Relaxed structures from a DFT study of Pt on Mo's site beside an adatom of H in free-standing monolayer 2H-MoS2

They can include metastable forms and reference structures, such as a clean host or a free molecule. Learned potentials proposed many of the starting structures, and made any amorphous part.

A slab (HMo35PtS72, charge +2, net moment 1 μB), relaxed in HSE06:
109
Lattice="18.902 0 0 -9.451 16.3696 0 0 0 19" pbc="T T F"
S 0.003 2.064 7.238
S 3.18 1.838 7.338
S 1.604 4.654 7.333
S -7.829 15.393 7.331
S 6.322 1.821 7.371
S 9.468 1.815 7.398
S 12.618 1.807 7.428
S 7.892 4.543 7.389
S 11.035 4.533 7.405
S 14.174 4.526 7.406
S -1.595 4.598 7.377
S 4.749 4.566 7.363
S -3.162 7.285 7.392
S -0.003 7.318 7.373
S 3.165 7.312 7.379
S 6.311 7.277 7.396
S 9.454 7.261 7.406
S 12.6 7.259 7.403
S -4.733 9.994 7.397
S -1.58 10.017 7.392
S 1.579 10.025 7.399
S 4.728 10.009 7.416
S 7.868 9.983 7.431
S 11.014 9.979 7.415
S -6.301 12.699 7.38
S -3.151 12.73 7.389
S 0.005 12.741 7.403
S 3.162 12.739 7.438
S -4.701 15.45 7.358
S -1.565 15.461 7.391
S 1.589 15.46 7.421
S 15.756 1.749 7.454
S 6.302 12.72 7.479
S 9.398 12.693 7.469
S 4.746 15.445 7.483
S 7.942 15.445 7.695
Pt 0.29 0.327 8.74
Mo 6.296 0.004 8.925
Mo 4.738 2.74 8.902
Mo 7.883 2.724 8.936
Mo -1.553 2.781 8.919
Mo 1.593 2.837 8.858
Mo 0.01 5.5 8.912
Mo 3.171 5.486 8.913
Mo 6.309 5.452 8.933
Mo 15.743 5.466 8.942
Mo -1.58 8.197 8.937
Mo 1.576 8.2 8.934
Mo 4.73 8.182 8.948
Mo 14.172 8.18 8.948
Mo -3.158 10.914 8.942
Mo -0.006 10.92 8.947
Mo -4.734 13.644 8.929
Mo -1.581 13.645 8.942
Mo 11.033 13.558 8.944
Mo -6.28 16.354 8.884
Mo 9.449 0.002 8.953
Mo 11.031 2.722 8.962
Mo 14.19 2.724 8.977
Mo 9.458 5.443 8.95
Mo 12.607 5.444 8.955
Mo 7.877 8.161 8.963
Mo 11.031 8.161 8.958
Mo 3.146 10.908 8.969
Mo 6.288 10.877 8.995
Mo 9.447 10.866 8.99
Mo 12.599 10.897 8.951
Mo 1.568 13.641 8.97
Mo 4.715 13.623 9.024
Mo 3.144 16.368 8.992
Mo 7.833 13.53 9.109
Mo 6.263 16.331 9.084
S 3.143 1.835 10.42
S 0.036 1.93 10.418
S -7.952 15.461 10.382
S 6.291 1.825 10.471
S 9.443 1.819 10.501
S 12.599 1.832 10.527
S 15.785 1.844 10.533
S 4.729 4.543 10.467
S 7.875 4.536 10.49
S 11.028 4.541 10.506
S -1.56 4.59 10.47
S 1.597 4.598 10.457
S 14.184 4.553 10.511
S 9.456 7.249 10.508
S -3.149 7.283 10.493
S 0.001 7.294 10.481
S 3.15 7.279 10.484
S 6.297 7.251 10.499
S 12.609 7.261 10.505
S 7.872 9.949 10.536
S -4.723 9.998 10.498
S -1.584 10.009 10.492
S 1.56 10 10.501
S 4.702 9.967 10.523
S 11.045 9.965 10.517
S -6.283 12.721 10.5
S -3.162 12.739 10.485
S -0.021 12.732 10.503
S 3.113 12.71 10.538
S -4.744 15.472 10.468
S -1.593 15.466 10.488
S 1.547 15.46 10.52
S 6.234 12.63 10.598
S 9.492 12.657 10.56
S 4.652 15.444 10.579
S 7.75 15.337 10.795
H 6.922 14.886 11.762

A slab (HMo35PtS72, charge +2, net moment 1 μB), relaxed in HSE06:
109
Lattice="18.902 0 0 -9.451 16.3696 0 0 0 19" pbc="T T F"
S -7.663 15.341 7.646
S 3.186 1.837 7.736
S -0.034 1.894 7.737
S -4.617 15.432 7.73
S 6.333 1.831 7.759
S 9.463 1.829 7.793
S 12.587 1.822 7.835
S 14.153 4.544 7.822
S -1.604 4.56 7.784
S 1.581 4.574 7.756
S 4.742 4.567 7.767
S 7.886 4.566 7.786
S 11.021 4.558 7.807
S -3.162 7.272 7.799
S -0.001 7.274 7.789
S 3.159 7.285 7.788
S 6.31 7.295 7.797
S 9.447 7.292 7.806
S 12.588 7.282 7.806
S -4.723 9.988 7.794
S -1.566 9.991 7.791
S 1.587 10.004 7.802
S 4.734 10.018 7.822
S 7.878 10.029 7.834
S 11.004 10.017 7.812
S -6.268 12.689 7.78
S -3.115 12.707 7.771
S 0.022 12.723 7.797
S 3.166 12.739 7.844
S -1.534 15.454 7.774
S 1.585 15.458 7.815
S 15.696 1.78 7.886
S 6.301 12.765 7.901
S 9.387 12.779 7.87
S 4.725 15.464 7.895
S 7.899 15.524 8.13
Pt 0.436 0.094 9.146
Mo 6.339 0.003 9.309
Mo 9.452 0.005 9.345
Mo 4.747 2.735 9.298
Mo 7.88 2.739 9.329
Mo 1.579 2.757 9.284
Mo 0 5.447 9.33
Mo 3.155 5.453 9.322
Mo 6.305 5.466 9.333
Mo -1.577 8.177 9.342
Mo 1.577 8.177 9.34
Mo -6.295 10.901 9.345
Mo -3.141 10.903 9.336
Mo 0.003 10.903 9.346
Mo -7.815 13.632 9.325
Mo -4.681 13.629 9.312
Mo -1.561 13.634 9.331
Mo -6.192 16.334 9.258
Mo 12.562 0.007 9.398
Mo 11.009 2.742 9.364
Mo 14.138 2.745 9.4
Mo 17.259 2.777 9.352
Mo 9.446 5.47 9.35
Mo 12.586 5.472 9.362
Mo 15.739 5.463 9.356
Mo 4.728 8.182 9.351
Mo 7.876 8.194 9.363
Mo 11.02 8.197 9.359
Mo 14.172 8.183 9.351
Mo 3.146 10.905 9.372
Mo 6.296 10.907 9.397
Mo 9.454 10.931 9.388
Mo 1.568 13.638 9.369
Mo 4.701 13.639 9.438
Mo 15.631 0.015 9.539
Mo 7.822 13.628 9.514
S -0.029 1.766 10.79
S 3.169 1.808 10.818
S -7.748 15.434 10.821
S 6.304 1.825 10.863
S 9.429 1.828 10.897
S 12.551 1.842 10.939
S 1.582 4.528 10.867
S 4.73 4.537 10.867
S -1.572 4.572 10.905
S 7.868 4.552 10.887
S 11.007 4.565 10.909
S 14.154 4.584 10.923
S -3.152 7.282 10.9
S 0.003 7.262 10.884
S 3.149 7.257 10.886
S 6.299 7.268 10.9
S 9.448 7.28 10.908
S 12.594 7.289 10.908
S -4.715 10.001 10.895
S -1.574 9.993 10.891
S 1.564 9.983 10.903
S 4.709 9.975 10.922
S 7.886 9.994 10.932
S 11.038 10.008 10.916
S -6.249 12.723 10.874
S -3.132 12.724 10.879
S -0.013 12.72 10.9
S 3.106 12.705 10.944
S -4.665 15.455 10.854
S -1.57 15.459 10.88
S 1.527 15.458 10.922
S 15.713 1.891 10.978
S 6.238 12.657 10.996
S 9.494 12.754 10.952
S 4.578 15.45 11.015
H 8.627 15.956 11.331
S 7.47 15.276 11.354

A slab (HMo35PtS72, charge +1, net moment 2 μB), relaxed in HSE06:
109
Lattice="18.902 0 0 -9.451 16.3696 0 0 0 19" pbc="T T F"
S 3.179 1.835 7.327
S -0.029 2.004 7.265
S 1.59 4.627 7.332
S -7.731 15.342 7.266
S -4.649 15.433 7.332
S 6.324 1.822 7.361
S 9.46 1.818 7.392
S 12.593 1.81 7.423
S 15.716 1.78 7.449
S 11.022 4.543 7.399
S 14.159 4.541 7.403
S -1.604 4.605 7.358
S 4.739 4.565 7.361
S 7.883 4.551 7.384
S -3.161 7.287 7.385
S -0.001 7.306 7.373
S 3.16 7.304 7.379
S 6.305 7.283 7.393
S 9.446 7.273 7.4
S 12.593 7.27 7.395
S -4.72 9.988 7.385
S -1.568 10.008 7.384
S 1.585 10.019 7.396
S 4.729 10.015 7.414
S 7.864 10 7.423
S 11.012 9.99 7.403
S -6.266 12.677 7.358
S -3.125 12.715 7.373
S 0.018 12.732 7.395
S 3.167 12.741 7.436
S 9.4 12.719 7.449
S -1.546 15.454 7.378
S 1.587 15.457 7.414
S 6.303 12.744 7.473
S 4.738 15.456 7.473
S 7.964 15.511 7.711
Pt 0.445 0.258 8.709
Mo 9.451 0.001 8.945
Mo 4.736 2.734 8.892
Mo 7.876 2.728 8.928
Mo 1.576 2.813 8.853
Mo 17.273 2.81 8.909
Mo -3.162 5.477 8.936
Mo 0.002 5.483 8.909
Mo 3.158 5.475 8.911
Mo 6.301 5.457 8.928
Mo 9.447 5.454 8.943
Mo 12.592 5.459 8.948
Mo -1.578 8.192 8.931
Mo 1.577 8.194 8.932
Mo 4.726 8.184 8.945
Mo 11.024 8.175 8.948
Mo 14.173 8.183 8.94
Mo -6.289 10.892 8.936
Mo -3.145 10.906 8.931
Mo 0.002 10.914 8.942
Mo -4.702 13.63 8.909
Mo -1.566 13.638 8.932
Mo 11.07 13.552 8.91
Mo -6.226 16.328 8.853
Mo -3.131 16.367 8.911
Mo 12.58 -0.001 8.988
Mo 11.016 2.73 8.955
Mo 14.153 2.738 8.973
Mo 7.872 8.174 8.956
Mo 3.147 10.91 8.966
Mo 6.289 10.895 8.988
Mo 9.448 10.887 8.973
Mo 1.571 13.64 8.965
Mo 4.715 13.635 9.019
Mo 15.668 0.002 9.087
Mo 7.836 13.567 9.087
S -0.019 1.849 10.367
S 3.142 1.814 10.4
S -7.858 15.428 10.367
S 6.289 1.82 10.459
S 9.433 1.822 10.493
S 12.573 1.835 10.522
S 15.745 1.884 10.53
S 4.721 4.536 10.459
S 7.867 4.542 10.482
S -1.57 4.591 10.476
S 1.581 4.565 10.451
S 11.015 4.552 10.498
S 14.167 4.572 10.502
S -3.151 7.287 10.488
S 0.001 7.282 10.474
S 3.147 7.271 10.48
S 6.294 7.258 10.493
S 9.45 7.263 10.498
S 12.601 7.274 10.496
S -4.715 9.997 10.487
S -1.576 10.003 10.485
S 1.564 9.995 10.497
S 4.707 9.975 10.517
S 7.876 9.971 10.523
S 11.043 9.982 10.501
S -6.26 12.713 10.477
S -3.144 12.729 10.473
S -0.013 12.726 10.497
S 3.118 12.713 10.532
S 9.504 12.692 10.53
S -4.707 15.456 10.451
S -1.581 15.459 10.479
S 1.541 15.458 10.516
S 6.249 12.66 10.587
S 4.638 15.452 10.586
S 7.771 15.397 10.75
H 6.974 14.933 11.735

A slab (HMo35PtS72, charge +1), relaxed in HSE06:
109
Lattice="18.902 0 0 -9.451 16.3696 0 0 0 19" pbc="T T F"
S 0.007 2.117 7.246
S 3.172 1.834 7.372
S 6.317 1.815 7.403
S 9.47 1.809 7.429
S 7.893 4.536 7.42
S 11.04 4.527 7.435
S 14.182 4.523 7.434
S -1.594 4.619 7.404
S 4.748 4.564 7.393
S 1.608 4.679 7.358
S -3.16 7.295 7.422
S -0.003 7.334 7.4
S 3.166 7.322 7.407
S 6.31 7.271 7.426
S 9.457 7.252 7.437
S 12.606 7.255 7.434
S -4.733 9.999 7.429
S -1.582 10.027 7.423
S 1.579 10.034 7.428
S 4.728 10.01 7.442
S 11.022 9.967 7.45
S -6.324 12.702 7.418
S -3.162 12.735 7.426
S 0.004 12.746 7.434
S -7.879 15.396 7.385
S -4.722 15.447 7.395
S -1.572 15.461 7.425
S 15.774 1.75 7.473
S 12.627 1.802 7.455
S 7.864 9.967 7.46
S 9.402 12.647 7.488
S 3.169 12.741 7.466
S 6.319 12.713 7.505
S 4.766 15.441 7.507
S 1.595 15.459 7.451
S 8.003 15.442 7.741
Pt 0.299 0.401 8.776
Mo 4.733 2.739 8.932
Mo -1.547 2.8 8.939
Mo 1.592 2.867 8.882
Mo 0.013 5.519 8.939
Mo 3.173 5.498 8.941
Mo -6.301 16.346 8.92
Mo 6.286 0.001 8.958
Mo 9.451 -0.001 8.983
Mo 7.883 2.718 8.966
Mo 11.039 2.715 8.989
Mo 14.202 2.718 9
Mo 6.308 5.446 8.962
Mo 9.461 5.434 8.98
Mo 12.614 5.437 8.983
Mo -3.157 5.476 8.97
Mo 7.877 8.148 8.992
Mo 11.035 8.149 8.989
Mo -1.579 8.207 8.967
Mo 1.577 8.21 8.963
Mo 4.73 8.185 8.976
Mo 14.175 8.183 8.979
Mo 9.446 10.841 9.021
Mo -3.161 10.918 8.975
Mo -0.006 10.927 8.978
Mo 3.149 10.912 8.996
Mo 6.285 10.871 9.021
Mo 12.605 10.896 8.985
Mo 10.981 13.522 8.987
Mo -4.749 13.646 8.965
Mo -1.584 13.647 8.975
Mo 1.573 13.642 8.998
Mo 4.728 13.62 9.047
Mo 3.159 16.364 9.017
Mo 7.882 13.499 9.125
Mo 6.299 16.322 9.095
S 3.131 1.838 10.446
S -8.016 15.474 10.39
S 6.285 1.822 10.5
S 9.448 1.814 10.529
S 15.806 1.838 10.547
S 0.044 1.983 10.453
S 4.726 4.543 10.495
S 7.875 4.53 10.518
S 11.034 4.533 10.533
S 14.192 4.546 10.535
S -1.558 4.605 10.495
S 1.6 4.621 10.484
S 6.295 7.246 10.527
S 9.459 7.239 10.537
S -3.146 7.29 10.523
S 0.002 7.307 10.51
S 3.152 7.289 10.512
S 12.615 7.253 10.534
S 11.052 9.95 10.546
S -4.722 9.999 10.532
S -1.583 10.017 10.523
S 1.562 10.008 10.529
S -6.302 12.72 10.537
S -3.17 12.743 10.516
S -0.018 12.738 10.533
S -4.763 15.471 10.502
S -1.596 15.466 10.518
S 1.559 15.46 10.546
S 12.614 1.825 10.55
S 7.864 9.935 10.563
S 4.703 9.97 10.551
S 6.254 12.629 10.618
S 9.491 12.611 10.602
S 3.126 12.715 10.563
S 4.683 15.444 10.595
S 7.798 15.322 10.792
H 6.962 14.874 11.754

A slab (HMo35PtS72, charge +1, net moment 2 μB), relaxed in HSE06:
109
Lattice="18.902 0 0 -9.451 16.3696 0 0 0 19" pbc="T T F"
S 3.182 1.837 7.727
S -0.029 2.001 7.677
S 1.591 4.627 7.732
S -7.732 15.344 7.677
S -4.648 15.434 7.731
S 6.328 1.823 7.758
S 9.466 1.819 7.792
S 12.599 1.809 7.832
S 11.026 4.544 7.803
S 14.161 4.536 7.813
S -1.606 4.599 7.766
S 4.743 4.568 7.758
S 7.887 4.554 7.782
S -3.162 7.285 7.789
S -0.002 7.304 7.774
S 3.161 7.306 7.776
S 6.308 7.288 7.793
S 9.449 7.277 7.803
S 12.593 7.27 7.8
S -4.723 9.988 7.789
S -1.569 10.007 7.785
S 1.585 10.02 7.796
S 4.729 10.018 7.817
S 7.867 10.006 7.832
S 11.009 9.996 7.813
S -6.271 12.679 7.766
S -3.126 12.715 7.774
S 0.019 12.732 7.796
S 3.17 12.743 7.846
S -1.543 15.454 7.776
S 1.59 15.456 7.817
S 15.72 1.768 7.872
S 9.391 12.729 7.872
S 6.305 12.752 7.896
S 4.745 15.454 7.896
S 7.967 15.513 8.16
Pt 0.453 0.261 9.12
Mo 9.451 0.001 9.344
Mo 4.741 2.737 9.29
Mo 7.88 2.73 9.326
Mo 1.584 2.816 9.256
Mo 17.272 2.811 9.324
Mo -3.161 5.476 9.343
Mo 0.004 5.482 9.312
Mo 3.16 5.477 9.308
Mo 6.304 5.459 9.326
Mo 9.449 5.455 9.345
Mo -1.578 8.192 9.333
Mo 1.577 8.194 9.332
Mo 4.726 8.184 9.345
Mo 14.174 8.183 9.344
Mo -6.289 10.893 9.343
Mo -3.145 10.906 9.333
Mo 0 10.913 9.343
Mo -4.702 13.631 9.311
Mo -1.566 13.638 9.331
Mo 11.071 13.552 9.323
Mo -6.22 16.333 9.256
Mo -3.127 16.367 9.308
Mo 11.018 2.731 9.359
Mo 14.156 2.735 9.388
Mo 12.594 5.459 9.354
Mo 7.874 8.176 9.359
Mo 11.025 8.177 9.354
Mo 3.145 10.908 9.37
Mo 6.287 10.892 9.396
Mo 9.447 10.891 9.388
Mo 1.568 13.639 9.369
Mo 4.711 13.633 9.439
Mo 3.125 16.368 9.396
Mo 7.83 13.566 9.526
Mo 6.212 16.367 9.526
S 3.151 1.819 10.801
S -0.01 1.865 10.779
S -7.84 15.428 10.778
S 6.293 1.822 10.856
S 9.433 1.822 10.893
S 12.57 1.835 10.931
S 4.724 4.539 10.856
S 7.868 4.542 10.881
S -1.568 4.597 10.885
S 1.587 4.569 10.852
S 11.015 4.553 10.902
S 14.167 4.574 10.911
S -3.15 7.289 10.892
S 0.002 7.283 10.874
S 3.148 7.271 10.878
S 6.294 7.258 10.893
S 9.451 7.263 10.902
S 12.602 7.275 10.901
S -4.713 9.997 10.892
S -1.577 10.003 10.887
S 1.561 9.993 10.899
S 4.703 9.969 10.921
S 7.874 9.968 10.931
S 11.045 9.982 10.91
S -6.254 12.713 10.884
S -3.143 12.73 10.874
S -0.016 12.725 10.899
S 3.109 12.708 10.942
S -4.699 15.459 10.852
S -1.58 15.46 10.878
S 1.534 15.457 10.92
S 15.748 1.886 10.954
S 6.232 12.637 11.01
S 9.507 12.695 10.954
S 4.609 15.448 11.01
H 8.701 15.936 11.239
S 7.539 15.266 11.323

A slab (HMo35PtS72, charge +1), relaxed in HSE06:
109
Lattice="18.902 0 0 -9.451 16.3696 0 0 0 19" pbc="T T F"
S 3.18 1.836 7.33
S -0.025 2.003 7.267
S 1.591 4.627 7.333
S -7.73 15.346 7.269
S -4.649 15.433 7.333
S 6.324 1.822 7.361
S 9.46 1.818 7.391
S 12.592 1.809 7.421
S 15.718 1.783 7.448
S 11.023 4.543 7.398
S 14.159 4.539 7.403
S -1.603 4.598 7.361
S 4.74 4.566 7.361
S 7.883 4.551 7.383
S -3.161 7.285 7.384
S -0.002 7.304 7.373
S 3.16 7.303 7.378
S 6.305 7.284 7.392
S 9.446 7.273 7.398
S 12.593 7.27 7.393
S -4.723 9.989 7.385
S -1.569 10.007 7.383
S 1.584 10.018 7.395
S 4.728 10.014 7.413
S 7.863 10 7.421
S 11.011 9.992 7.403
S -6.27 12.682 7.361
S -3.126 12.715 7.373
S 0.017 12.732 7.395
S 3.165 12.74 7.434
S 9.403 12.72 7.448
S -1.546 15.454 7.378
S 1.586 15.457 7.413
S 6.302 12.742 7.474
S 4.735 15.456 7.474
S 7.971 15.514 7.725
Pt 0.457 0.264 8.72
Mo 9.451 0 8.944
Mo 4.738 2.735 8.893
Mo 7.877 2.728 8.927
Mo 1.578 2.816 8.857
Mo 17.272 2.806 8.914
Mo -3.162 5.474 8.936
Mo 0.003 5.482 8.91
Mo 3.158 5.475 8.911
Mo 6.302 5.457 8.927
Mo 9.448 5.454 8.942
Mo 12.593 5.459 8.947
Mo -1.579 8.191 8.931
Mo 1.576 8.194 8.932
Mo 4.726 8.184 8.944
Mo 11.024 8.175 8.947
Mo 14.172 8.182 8.939
Mo -6.291 10.894 8.936
Mo -3.146 10.906 8.931
Mo 0 10.913 8.941
Mo -4.702 13.63 8.91
Mo -1.567 13.637 8.932
Mo 11.066 13.554 8.915
Mo -6.223 16.328 8.857
Mo -3.13 16.367 8.911
Mo 12.578 0 8.987
Mo 11.016 2.73 8.954
Mo 14.152 2.735 8.973
Mo 7.872 8.175 8.954
Mo 3.146 10.909 8.965
Mo 6.289 10.893 8.987
Mo 9.445 10.887 8.973
Mo 1.57 13.639 8.964
Mo 4.712 13.633 9.018
Mo 15.672 0.001 9.085
Mo 7.837 13.571 9.085
S 3.145 1.815 10.403
S -0.014 1.856 10.374
S -7.849 15.429 10.375
S 6.291 1.82 10.459
S 9.434 1.821 10.492
S 12.572 1.834 10.523
S 15.744 1.884 10.531
S 4.722 4.538 10.459
S 7.868 4.542 10.481
S -1.571 4.59 10.477
S 1.583 4.568 10.453
S 11.016 4.552 10.497
S 14.166 4.57 10.501
S -3.152 7.285 10.487
S 0 7.282 10.474
S 3.147 7.272 10.48
S 6.294 7.259 10.492
S 9.45 7.263 10.497
S 12.6 7.274 10.495
S -4.717 9.997 10.487
S -1.578 10.002 10.485
S 1.563 9.995 10.496
S 4.706 9.975 10.516
S 7.874 9.97 10.523
S 11.041 9.982 10.501
S -6.261 12.713 10.478
S -3.144 12.728 10.474
S -0.014 12.725 10.496
S 3.117 12.712 10.532
S 9.503 12.691 10.531
S -4.703 15.456 10.453
S -1.58 15.459 10.479
S 1.541 15.457 10.516
S 6.248 12.659 10.584
S 4.637 15.451 10.583
S 7.77 15.397 10.751
H 6.969 14.934 11.733

A slab (HMo35PtS72, net moment 1 μB), relaxed in HSE06:
109
Lattice="18.902 0 0 -9.451 16.3696 0 0 0 19" pbc="T T F"
S -0.058 1.95 7.328
S -7.669 15.315 7.265
S 3.173 1.832 7.361
S 6.322 1.821 7.391
S 9.455 1.82 7.424
S -1.614 4.587 7.392
S 1.576 4.607 7.368
S 4.731 4.564 7.395
S 7.876 4.555 7.416
S 11.015 4.551 7.432
S 14.152 4.555 7.441
S -3.158 7.287 7.418
S -0.002 7.292 7.412
S 3.155 7.297 7.414
S 6.3 7.288 7.425
S 9.442 7.282 7.431
S 12.591 7.279 7.427
S -4.712 9.985 7.414
S -1.56 10.001 7.416
S 1.589 10.014 7.428
S 4.73 10.019 7.446
S 11.012 10 7.431
S -6.246 12.668 7.384
S -3.108 12.706 7.4
S 0.027 12.727 7.425
S -4.617 15.422 7.354
S -1.533 15.449 7.406
S 1.588 15.455 7.442
S 12.575 1.813 7.456
S 15.674 1.804 7.476
S 7.863 10.012 7.451
S 3.172 12.745 7.466
S 9.407 12.738 7.47
S 6.307 12.76 7.501
S 4.74 15.473 7.504
S 7.991 15.559 7.759
Pt 0.527 0.214 8.74
Mo 4.733 2.73 8.922
Mo 1.56 2.798 8.89
Mo -0.005 5.466 8.946
Mo 3.148 5.466 8.945
Mo -7.811 13.551 8.929
Mo -4.681 13.621 8.934
Mo -6.192 16.311 8.875
Mo -3.115 16.362 8.938
Mo 7.871 2.73 8.958
Mo 11.003 2.736 8.987
Mo 14.128 2.749 9.008
Mo 17.205 2.8 8.955
Mo -3.16 5.485 8.972
Mo 6.295 5.46 8.96
Mo 9.441 5.461 8.974
Mo 12.583 5.471 8.98
Mo -4.726 8.185 8.971
Mo -1.577 8.189 8.965
Mo 1.576 8.19 8.966
Mo 4.723 8.186 8.977
Mo 7.869 8.184 8.985
Mo 11.021 8.186 8.977
Mo -6.28 10.891 8.963
Mo -3.135 10.902 8.961
Mo 0.007 10.91 8.974
Mo 3.149 10.912 8.996
Mo 6.292 10.907 9.016
Mo 9.448 10.902 8.997
Mo -1.556 13.633 8.961
Mo 1.574 13.64 8.995
Mo 4.719 13.645 9.046
Mo 0.003 16.368 8.975
Mo 3.121 16.366 9.017
Mo 15.66 0.059 9.112
Mo 7.843 13.601 9.102
S -0.049 1.779 10.366
S 3.14 1.801 10.425
S -7.795 15.406 10.404
S 6.288 1.817 10.487
S 9.426 1.822 10.522
S 1.57 4.545 10.487
S 4.715 4.532 10.489
S 7.861 4.545 10.511
S -1.582 4.581 10.52
S 11.007 4.559 10.529
S 14.156 4.588 10.532
S -3.15 7.29 10.523
S 0 7.272 10.505
S 3.144 7.266 10.512
S 6.292 7.264 10.523
S 9.446 7.273 10.527
S 12.596 7.285 10.526
S -4.71 9.998 10.517
S -1.57 9.999 10.518
S 1.569 9.993 10.529
S 4.711 9.983 10.545
S 7.878 9.986 10.548
S 11.041 9.995 10.527
S -6.245 12.709 10.499
S -3.131 12.723 10.503
S -0.005 12.723 10.527
S 9.509 12.716 10.546
S -4.68 15.446 10.478
S -1.57 15.454 10.509
S 1.543 15.456 10.547
S 12.554 1.834 10.553
S 15.698 1.907 10.576
S 3.126 12.72 10.56
S 6.262 12.684 10.607
S 4.643 15.467 10.61
S 7.782 15.447 10.753
H 6.985 14.977 11.735

A slab (HMo35PtS72, net moment 1 μB), relaxed in HSE06:
109
Lattice="18.902 0 0 -9.451 16.3696 0 0 0 19" pbc="T T F"
S -0.021 2.067 7.675
S -7.792 15.345 7.739
S 3.176 1.833 7.761
S 6.321 1.816 7.792
S 9.466 1.812 7.823
S 7.887 4.545 7.813
S 11.031 4.536 7.831
S 14.169 4.53 7.838
S -1.604 4.62 7.789
S 4.741 4.566 7.787
S 1.598 4.66 7.753
S -3.161 7.293 7.815
S -0.002 7.322 7.798
S 3.163 7.319 7.802
S 6.306 7.281 7.821
S 9.451 7.266 7.832
S 12.599 7.264 7.829
S -4.723 9.991 7.819
S -1.572 10.017 7.815
S 1.583 10.029 7.824
S 4.728 10.02 7.842
S 11.018 9.982 7.847
S -6.293 12.681 7.8
S -3.141 12.721 7.812
S 0.015 12.737 7.827
S -4.674 15.432 7.769
S -1.554 15.453 7.811
S 1.593 15.454 7.847
S 12.608 1.802 7.857
S 15.739 1.763 7.89
S 7.859 9.989 7.862
S 3.176 12.745 7.874
S 6.322 12.746 7.923
S 9.388 12.681 7.897
S 4.76 15.448 7.92
S 8.024 15.513 8.209
Pt 0.455 0.352 9.147
Mo 4.735 2.736 9.32
Mo -1.62 2.828 9.34
Mo 1.587 2.854 9.277
Mo 0.006 5.504 9.334
Mo 3.163 5.493 9.334
Mo -4.721 13.633 9.348
Mo -6.242 16.326 9.294
Mo -3.141 16.363 9.343
Mo 7.878 2.723 9.356
Mo 11.024 2.723 9.386
Mo 14.169 2.727 9.409
Mo 9.452 5.445 9.373
Mo -3.159 5.484 9.367
Mo 6.302 5.453 9.354
Mo 12.601 5.45 9.38
Mo -4.725 8.183 9.373
Mo -1.578 8.202 9.36
Mo 1.577 8.205 9.358
Mo 4.726 8.188 9.372
Mo 7.872 8.162 9.387
Mo 11.03 8.162 9.383
Mo -6.281 10.891 9.377
Mo -3.149 10.908 9.365
Mo -0.001 10.919 9.372
Mo 3.146 10.91 9.396
Mo 6.279 10.887 9.423
Mo 9.444 10.862 9.419
Mo 11.025 13.5 9.369
Mo -1.572 13.639 9.364
Mo 1.571 13.639 9.398
Mo 0 16.366 9.375
Mo 3.136 16.363 9.421
Mo 7.876 13.53 9.548
Mo 4.723 13.631 9.463
Mo 6.242 16.355 9.537
S 3.139 1.824 10.827
S 0.002 1.931 10.814
S -7.919 15.437 10.778
S 6.286 1.819 10.885
S 9.436 1.817 10.92
S 4.721 4.54 10.883
S 7.868 4.536 10.908
S 11.022 4.544 10.927
S -1.566 4.61 10.904
S 1.591 4.598 10.878
S 14.177 4.564 10.932
S -3.147 7.292 10.919
S 0.002 7.297 10.901
S 3.148 7.283 10.906
S 6.291 7.252 10.919
S 9.452 7.252 10.929
S 12.608 7.265 10.927
S -4.711 9.995 10.924
S -1.577 10.009 10.916
S 1.562 10.001 10.926
S 4.701 9.972 10.949
S 11.053 9.964 10.938
S -6.271 12.708 10.927
S -3.153 12.733 10.905
S -0.016 12.729 10.928
S -4.724 15.458 10.888
S -1.586 15.459 10.909
S 1.543 15.456 10.946
S 12.584 1.828 10.954
S 15.771 1.877 10.966
S 7.863 9.951 10.957
S 6.249 12.635 11.034
S 9.502 12.637 10.995
S 3.118 12.711 10.966
S 4.636 15.448 11.028
H 8.726 15.973 11.233
S 7.593 15.255 11.325
